Relaxed structures: Pm-3m TiIr3(110) on P63/mmc AuSn(0001)

4 cells of TiIr3(110) on 5 of AuSn(0001), with [001] along [1-100]; the film is strained by −0.3% and −2.3% in the plane and +1.1% along its normal. The learned potential PET-MAD placed the film on the substrate, for up to three pairs of terminations. DFT then relaxed up to 6 Å on each side of the interface, with the rest of the substrate held and the rest of the film rigid, and the same atoms of each slab alone.

The interface (25 Au, 60 Ir, 25 Sn and 20 Ti atoms), relaxed in r2SCAN+rVV10:
130
Lattice="0 7.5072 0 -10.8357 -3.7536 0 0 0 40.32" pbc="T T F"
Au -8.675 -0.011 7.063
Au -4.34 -0.011 7.063
Au -6.508 3.743 7.063
Au -2.173 3.743 7.063
Au -0.006 7.496 7.063
Sn -8.673 -2.51 8.234
Sn -6.506 1.244 8.234
Sn -2.172 1.244 8.234
Sn -4.339 4.998 8.234
Sn -0.005 4.998 8.234
Au -10.833 -3.75 9.872
Au -8.666 0.003 9.872
Au -4.332 0.003 9.872
Au -6.499 3.757 9.872
Au -2.164 3.757 9.872
Sn -10.834 -1.25 11.231
Sn -6.499 -1.25 11.231
Sn -8.666 2.504 11.231
Sn -4.332 2.504 11.231
Sn -2.165 6.258 11.231
Au -8.669 0 12.671
Au -4.334 0 12.671
Au 0 0 12.671
Au -6.501 3.754 12.671
Au -2.167 3.754 12.671
Sn -8.669 -2.502 14.067
Sn -6.501 1.251 14.067
Sn -2.167 1.251 14.067
Sn -4.334 5.005 14.067
Sn 0 5.005 14.067
Au -4.386 -0.034 15.448
Au -2.191 3.72 15.406
Au -8.681 -0.023 15.514
Au -10.826 3.714 15.486
Au -6.583 3.703 15.542
Sn -2.207 6.264 16.734
Sn -10.818 -1.262 16.8
Sn -4.403 2.507 16.782
Sn -6.589 -1.279 16.859
Sn -8.708 2.487 16.906
Au -2.176 3.759 18.101
Au -4.445 0.06 18.201
Au -0.112 0.115 18.3
Au -8.761 0.122 18.442
Au -6.451 3.903 18.445
Sn -8.813 -2.418 19.541
Sn -2.4 1.382 19.534
Sn -4.029 5.157 19.538
Sn -6.451 1.382 19.596
Sn -0.309 5.149 19.56
Ir -4.865 -0.321 21.028
Ir -2.169 3.559 20.969
Ir -2.14 -0.673 21.084
Ir -10.234 -0.511 21.099
Ir -7.622 -0.455 21.101
Ir -4.924 3.245 21.1
Ir -7.571 3.339 21.11
Ir -10.298 3.384 21.08
Ti -3.512 1.445 22.444
Ir -0.872 1.445 22.375
Ti -8.957 1.456 22.382
Ir -6.222 5.214 22.4
Ir -6.267 1.425 22.495
Ti -3.585 5.188 22.519
Ir -0.747 5.173 22.525
Ti -8.935 -2.342 22.555
Ir -10.308 -0.471 23.804
Ir -7.594 -0.452 23.809
Ir -4.881 -0.428 23.788
Ir -2.175 -0.446 23.794
Ir -10.308 3.333 23.791
Ir -7.595 3.315 23.804
Ir -4.883 3.304 23.797
Ir -2.183 3.317 23.766
Ti -6.243 5.191 25.149
Ir -8.949 -2.324 25.199
Ir -8.955 1.435 25.162
Ti -6.249 1.431 25.198
Ir -3.535 1.437 25.167
Ti -0.833 1.439 25.156
Ir -3.535 5.187 25.178
Ti -0.824 5.185 25.188
Ir -10.306 -0.443 26.533
Ir -7.599 -0.442 26.532
Ir -4.888 -0.443 26.533
Ir -2.181 -0.442 26.532
Ir -10.306 3.31 26.533
Ir -7.599 3.312 26.532
Ir -4.888 3.31 26.533
Ir -2.181 3.312 26.532
Ti -8.953 -2.319 27.905
Ti -8.953 1.434 27.905
Ir -6.245 1.436 27.905
Ti -3.535 1.434 27.905
Ir -0.827 1.436 27.905
Ir -6.245 5.189 27.905
Ti -3.535 5.188 27.905
Ir -0.827 5.189 27.905
Ir -10.301 -0.443 29.27
Ir -7.601 -0.443 29.269
Ir -4.883 -0.443 29.27
Ir -2.183 -0.443 29.269
Ir -10.301 3.31 29.27
Ir -7.601 3.311 29.269
Ir -4.883 3.31 29.27
Ir -2.183 3.311 29.269
Ti -6.246 1.436 30.632
Ti -0.828 1.436 30.632
Ti -6.246 5.189 30.632
Ti -0.828 5.189 30.632
Ir -8.95 -2.318 30.663
Ir -8.95 1.435 30.663
Ir -3.532 1.435 30.663
Ir -3.532 5.189 30.663
Ir -10.312 -0.444 32.047
Ir -4.894 -0.444 32.047
Ir -10.312 3.31 32.047
Ir -4.894 3.31 32.047
Ir -7.589 -0.444 32.052
Ir -2.171 -0.444 32.052
Ir -7.589 3.31 32.052
Ir -2.171 3.31 32.052
Ti -8.955 -2.319 33.21
Ti -8.955 1.435 33.21
Ti -3.537 1.435 33.21
Ti -3.537 5.189 33.21
Ir -6.243 1.434 33.282
Ir -0.825 1.434 33.282
Ir -6.243 5.187 33.282
Ir -0.825 5.187 33.282

The strained slab of Pm-3m TiIr3(110) alone (60 Ir and 20 Ti atoms), relaxed in r2SCAN+rVV10:
80
Lattice="0 7.5072 0 -10.8357 -3.7536 0 0 0 25.6" pbc="T T F"
Ir -8.863 -2.304 6.739
Ir -8.863 1.449 6.739
Ir -3.445 1.449 6.739
Ir -6.253 1.47 6.739
Ir -0.836 1.47 6.739
Ir -6.253 5.224 6.739
Ir -3.445 5.203 6.739
Ir -0.836 5.224 6.739
Ir -10.267 -0.417 7.989
Ti -7.559 -0.417 8.023
Ir -4.849 -0.417 7.989
Ti -2.141 -0.417 8.023
Ir -10.267 3.337 7.989
Ti -7.559 3.337 8.023
Ir -4.849 3.337 7.989
Ti -2.141 3.337 8.023
Ir -8.916 -2.288 9.37
Ir -8.916 1.465 9.37
Ir -6.201 1.454 9.37
Ir -3.498 1.465 9.37
Ir -0.783 1.454 9.37
Ir -6.201 5.208 9.37
Ir -3.498 5.219 9.37
Ir -0.783 5.208 9.37
Ir -7.558 -0.417 10.748
Ir -2.14 -0.417 10.748
Ir -7.558 3.337 10.748
Ir -2.14 3.337 10.748
Ti -10.267 -0.417 10.765
Ti -4.849 -0.417 10.765
Ti -10.267 3.337 10.765
Ti -4.849 3.337 10.765
Ir -8.912 -2.295 12.107
Ir -8.912 1.459 12.107
Ir -6.204 1.46 12.106
Ir -3.494 1.459 12.107
Ir -0.786 1.46 12.106
Ir -6.204 5.214 12.106
Ir -3.494 5.213 12.107
Ir -0.786 5.214 12.106
Ir -10.269 -0.416 13.479
Ti -7.559 -0.417 13.479
Ir -4.851 -0.416 13.479
Ti -2.141 -0.417 13.479
Ir -10.269 3.338 13.479
Ti -7.559 3.336 13.479
Ir -4.851 3.338 13.479
Ti -2.141 3.336 13.479
Ir -8.906 -2.295 14.844
Ir -8.906 1.459 14.844
Ir -6.207 1.459 14.843
Ir -3.489 1.459 14.844
Ir -0.789 1.459 14.843
Ir -6.207 5.213 14.843
Ir -3.489 5.213 14.844
Ir -0.789 5.213 14.843
Ti -10.27 -0.416 16.206
Ir -7.556 -0.416 16.237
Ti -4.852 -0.416 16.206
Ir -2.138 -0.416 16.237
Ti -10.27 3.338 16.206
Ir -7.556 3.337 16.237
Ti -4.852 3.338 16.206
Ir -2.138 3.337 16.237
Ir -8.917 -2.295 17.62
Ir -8.917 1.458 17.62
Ir -6.195 1.458 17.625
Ir -3.5 1.458 17.62
Ir -0.777 1.458 17.625
Ir -6.195 5.212 17.625
Ir -3.5 5.212 17.62
Ir -0.777 5.212 17.625
Ti -7.56 -0.416 18.784
Ti -2.142 -0.416 18.784
Ti -7.56 3.337 18.784
Ti -2.142 3.337 18.784
Ir -10.266 -0.418 18.856
Ir -4.848 -0.418 18.856
Ir -10.266 3.336 18.856
Ir -4.848 3.336 18.856

The interface (25 Au, 60 Ir, 25 Sn and 20 Ti atoms), relaxed in r2SCAN+rVV10:
130
Lattice="0 7.5072 0 -10.8357 -3.7536 0 0 0 40.32" pbc="T T F"
Sn -8.675 -2.502 7.139
Sn -6.508 1.251 7.139
Sn -2.174 1.251 7.139
Sn -4.341 5.005 7.139
Sn -0.007 5.005 7.139
Au -8.675 0 8.325
Au -4.34 0 8.325
Au -0.006 0 8.325
Au -6.508 3.754 8.325
Au -2.173 3.754 8.325
Sn -6.504 -1.251 9.773
Sn -8.671 2.502 9.773
Sn -4.337 2.502 9.773
Sn -0.003 2.502 9.773
Sn -2.17 6.256 9.773
Au -8.671 -0.001 11.203
Au -4.337 -0.001 11.203
Au -0.003 -0.001 11.203
Au -6.504 3.753 11.203
Au -2.17 3.753 11.203
Sn -8.669 -2.502 12.611
Sn -6.501 1.251 12.611
Sn -2.167 1.251 12.611
Sn -4.334 5.005 12.611
Sn 0 5.005 12.611
Au -8.669 0 14.008
Au -4.334 0 14.008
Au 0 0 14.008
Au -6.501 3.754 14.008
Au -2.167 3.754 14.008
Sn -10.83 -1.284 15.421
Sn -6.48 -1.289 15.375
Sn -8.702 2.379 15.423
Sn -4.344 2.527 15.38
Sn -2.171 6.313 15.393
Au -8.624 -0.165 16.818
Au -6.658 3.648 16.786
Au -10.718 3.68 16.809
Au -2.143 3.895 16.777
Au -4.309 0.206 16.862
Sn -4.471 5.172 17.852
Sn -1.973 1.454 18.04
Sn -6.465 1.091 18.382
Sn -0.223 4.768 18.493
Sn -8.598 -2.827 18.565
Au -3.432 -0.316 19.511
Au -8.772 -0.189 19.513
Au -3.093 3.53 19.489
Au -6.034 3.596 19.487
Au -0.254 7.317 19.526
Ir -1.848 1.646 20.947
Ir -7.321 -2.069 21.002
Ir -7.25 1.634 20.968
Ir -1.788 5.405 20.965
Ti -4.587 1.663 21.111
Ti -4.622 5.406 21.121
Ti -10.013 -2.053 21.166
Ti -9.968 1.661 21.175
Ir -8.626 -0.202 22.327
Ir -5.952 -0.223 22.328
Ir -3.2 -0.224 22.295
Ir -8.602 3.521 22.335
Ir -5.942 3.541 22.301
Ir -3.193 3.539 22.287
Ir -0.526 3.533 22.34
Ir -0.505 7.299 22.319
Ir -9.98 -2.098 23.713
Ti -1.856 1.647 23.743
Ir -9.989 1.664 23.721
Ir -4.563 1.658 23.672
Ir -4.562 5.412 23.683
Ti -1.86 5.427 23.746
Ti -7.272 -2.093 23.759
Ti -7.282 1.657 23.772
Ir -8.62 -0.215 25.071
Ir -5.921 -0.219 25.068
Ir -3.202 -0.216 25.06
Ir -8.623 3.537 25.075
Ir -5.92 3.533 25.058
Ir -3.208 3.535 25.053
Ir -0.507 3.534 25.071
Ir -0.513 7.29 25.07
Ti -9.984 -2.095 26.448
Ir -7.276 -2.094 26.447
Ti -9.984 1.658 26.448
Ir -7.276 1.66 26.447
Ti -4.566 1.658 26.448
Ir -1.858 1.66 26.447
Ti -4.566 5.412 26.448
Ir -1.858 5.413 26.447
Ir -8.628 -0.219 27.82
Ir -5.92 -0.218 27.819
Ir -3.21 -0.219 27.82
Ir -8.628 3.534 27.82
Ir -5.92 3.536 27.819
Ir -3.21 3.534 27.82
Ir -0.502 3.536 27.819
Ir -0.502 7.29 27.819
Ir -9.983 -2.095 29.172
Ti -7.274 -2.094 29.19
Ir -9.983 1.659 29.172
Ti -7.274 1.66 29.19
Ir -4.565 1.659 29.172
Ti -1.857 1.66 29.19
Ir -4.565 5.413 29.172
Ti -1.857 5.413 29.19
Ir -8.631 -0.218 30.549
Ir -5.915 -0.22 30.548
Ir -3.213 -0.218 30.549
Ir -8.631 3.536 30.549
Ir -5.915 3.533 30.548
Ir -3.213 3.536 30.549
Ir -0.497 3.533 30.548
Ir -0.497 7.287 30.548
Ti -9.979 -2.092 31.92
Ir -7.272 -2.095 31.936
Ti -9.979 1.662 31.92
Ir -7.272 1.659 31.936
Ti -4.561 1.662 31.92
Ir -1.855 1.659 31.936
Ti -4.561 5.415 31.92
Ir -1.855 5.413 31.936
Ir -8.663 -0.22 33.181
Ir -5.876 -0.217 33.179
Ir -3.245 -0.22 33.181
Ir -8.663 3.534 33.181
Ir -5.876 3.536 33.179
Ir -3.245 3.534 33.181
Ir -0.459 3.536 33.179
Ir -0.459 7.29 33.179

The strained slab of Pm-3m TiIr3(110) alone (60 Ir and 20 Ti atoms), relaxed in r2SCAN+rVV10:
80
Lattice="0 7.5072 0 -10.8357 -3.7536 0 0 0 25.6" pbc="T T F"
Ti -9.987 -2.107 6.813
Ir -7.278 -2.107 6.759
Ti -9.987 1.647 6.813
Ir -7.278 1.647 6.759
Ti -4.569 1.647 6.813
Ir -1.86 1.647 6.759
Ti -4.569 5.401 6.813
Ir -1.86 5.4 6.759
Ir -8.622 -0.226 7.965
Ir -5.933 -0.234 7.964
Ir -3.204 -0.226 7.965
Ir -8.622 3.528 7.965
Ir -5.933 3.519 7.964
Ir -3.204 3.528 7.965
Ir -0.515 3.52 7.964
Ir -0.515 7.273 7.964
Ir -9.987 -2.107 9.354
Ti -7.278 -2.106 9.418
Ir -9.987 1.647 9.354
Ti -7.278 1.647 9.418
Ir -4.569 1.647 9.354
Ti -1.86 1.647 9.418
Ir -4.569 5.401 9.354
Ti -1.86 5.401 9.418
Ir -5.924 -0.229 10.75
Ir -3.215 -0.23 10.75
Ir -8.632 3.524 10.75
Ir -5.924 3.524 10.75
Ir -3.214 3.524 10.75
Ir -0.506 3.524 10.75
Ir -0.506 7.278 10.75
Ir -8.632 -0.23 10.75
Ti -9.987 -2.107 12.122
Ir -7.279 -2.106 12.122
Ti -9.987 1.646 12.122
Ir -7.279 1.648 12.122
Ti -4.569 1.647 12.122
Ir -1.861 1.648 12.122
Ti -4.569 5.4 12.122
Ir -1.861 5.402 12.122
Ir -8.631 -0.231 13.494
Ir -5.923 -0.229 13.494
Ir -3.213 -0.231 13.494
Ir -8.631 3.523 13.494
Ir -5.923 3.524 13.494
Ir -3.213 3.523 13.494
Ir -0.505 3.524 13.494
Ir -0.505 7.278 13.494
Ir -9.986 -2.106 14.847
Ir -9.986 1.647 14.847
Ir -4.568 1.647 14.847
Ir -4.568 5.401 14.847
Ti -7.278 -2.105 14.865
Ti -7.278 1.648 14.865
Ti -1.86 1.648 14.865
Ti -1.86 5.402 14.865
Ir -8.634 -0.229 16.224
Ir -5.918 -0.232 16.222
Ir -3.216 -0.229 16.224
Ir -8.634 3.524 16.224
Ir -5.918 3.522 16.222
Ir -3.216 3.524 16.224
Ir -0.5 3.522 16.222
Ir -0.5 7.275 16.222
Ti -9.982 -2.103 17.595
Ir -7.276 -2.106 17.611
Ir -7.276 1.647 17.611
Ir -1.858 1.647 17.611
Ti -9.982 1.65 17.595
Ti -4.564 1.65 17.595
Ti -4.564 5.404 17.595
Ir -1.858 5.401 17.611
Ir -8.666 -0.231 18.856
Ir -5.88 -0.229 18.854
Ir -3.248 -0.231 18.856
Ir -8.666 3.522 18.856
Ir -5.88 3.525 18.854
Ir -3.248 3.522 18.856
Ir -0.462 3.525 18.854
Ir -0.462 7.278 18.854

The interface (25 Au, 60 Ir, 25 Sn and 20 Ti atoms), relaxed in r2SCAN+rVV10:
130
Lattice="0 7.5072 0 -10.8357 -3.7536 0 0 0 40.32" pbc="T T F"
Sn -8.675 -2.502 7.112
Sn -6.508 1.251 7.112
Sn -2.174 1.251 7.112
Sn -4.341 5.005 7.112
Sn -0.007 5.005 7.112
Au -8.675 0 8.298
Au -4.34 0 8.298
Au -0.006 0 8.298
Au -6.508 3.754 8.298
Au -2.173 3.754 8.298
Sn -6.504 -1.251 9.746
Sn -8.671 2.502 9.746
Sn -4.337 2.502 9.746
Sn -0.003 2.502 9.746
Sn -2.17 6.256 9.746
Au -8.671 -0.001 11.175
Au -4.337 -0.001 11.175
Au -0.003 -0.001 11.175
Au -6.504 3.753 11.175
Au -2.17 3.753 11.175
Sn -8.669 -2.502 12.584
Sn -6.501 1.251 12.584
Sn -2.167 1.251 12.584
Sn -4.334 5.005 12.584
Sn 0 5.005 12.584
Au -8.669 0 13.98
Au -4.334 0 13.98
Au 0 0 13.98
Au -6.501 3.754 13.98
Au -2.167 3.754 13.98
Sn -6.485 -1.234 15.388
Sn -8.691 2.507 15.399
Sn -4.325 2.515 15.363
Sn -0.019 2.507 15.388
Sn -2.164 6.17 15.397
Au -4.161 0.018 16.745
Au -0.138 -0.009 16.751
Au -8.67 0.064 16.795
Au -6.467 3.834 16.788
Au -2.175 3.752 16.803
Sn -8.793 -2.472 17.982
Sn -6.341 1.291 17.963
Sn -4.537 4.503 18.625
Sn -10.559 0.718 18.661
Sn -2.148 0.75 18.66
Au -4.637 -0.4 19.422
Au -10.496 3.345 19.424
Au -7.709 -0.452 19.51
Au -7.384 3.302 19.508
Au -2.137 3.355 19.477
Ir -8.925 -2.352 20.993
Ir -6.193 1.411 21.014
Ir -8.928 1.489 21.017
Ir -3.497 1.489 21.045
Ir -0.778 1.498 21.047
Ir -6.182 5.245 21.021
Ir -3.472 5.2 21.074
Ir -0.812 5.209 21.074
Ir -10.252 -0.417 22.337
Ir -4.83 -0.413 22.342
Ir -10.288 3.341 22.34
Ir -4.862 3.333 22.335
Ti -7.558 3.352 22.348
Ti -7.561 -0.414 22.354
Ti -2.142 -0.38 22.355
Ti -2.144 3.331 22.396
Ir -8.909 -2.291 23.723
Ir -8.91 1.466 23.728
Ir -6.205 1.459 23.726
Ir -3.496 1.464 23.741
Ir -0.781 1.461 23.737
Ir -6.205 5.215 23.725
Ir -3.496 5.217 23.749
Ir -0.783 5.213 23.749
Ti -10.259 -0.412 25.085
Ir -7.557 -0.415 25.092
Ti -4.849 -0.414 25.107
Ir -2.14 -0.413 25.097
Ti -10.264 3.338 25.106
Ir -7.556 3.339 25.091
Ti -4.851 3.343 25.086
Ir -2.138 3.34 25.106
Ir -8.909 -2.291 26.46
Ir -8.909 1.462 26.46
Ir -6.202 1.464 26.459
Ir -3.491 1.462 26.46
Ir -0.784 1.464 26.459
Ir -6.202 5.218 26.459
Ir -3.491 5.216 26.46
Ir -0.784 5.218 26.459
Ir -10.266 -0.412 27.832
Ti -7.556 -0.414 27.832
Ir -4.848 -0.412 27.832
Ti -2.138 -0.414 27.832
Ir -10.266 3.341 27.832
Ti -7.556 3.34 27.832
Ir -4.848 3.341 27.832
Ti -2.138 3.34 27.832
Ir -8.904 -2.291 29.197
Ir -8.904 1.462 29.197
Ir -6.204 1.463 29.196
Ir -3.486 1.462 29.197
Ir -0.786 1.463 29.196
Ir -6.204 5.216 29.196
Ir -3.486 5.216 29.197
Ir -0.786 5.216 29.196
Ti -10.267 -0.412 30.559
Ir -7.553 -0.413 30.59
Ti -4.849 -0.412 30.559
Ir -2.135 -0.413 30.59
Ti -10.267 3.341 30.559
Ir -7.553 3.341 30.59
Ti -4.849 3.341 30.559
Ir -2.135 3.341 30.59
Ir -8.915 -2.292 31.974
Ir -8.915 1.462 31.974
Ir -6.192 1.462 31.979
Ir -3.497 1.462 31.974
Ir -0.774 1.462 31.979
Ir -6.192 5.216 31.979
Ir -3.497 5.215 31.974
Ir -0.774 5.215 31.979
Ti -7.558 -0.413 33.137
Ti -2.14 -0.413 33.137
Ti -7.558 3.341 33.137
Ti -2.14 3.341 33.137
Ir -10.263 -0.414 33.209
Ir -4.846 -0.414 33.209
Ir -10.263 3.339 33.209
Ir -4.846 3.339 33.209
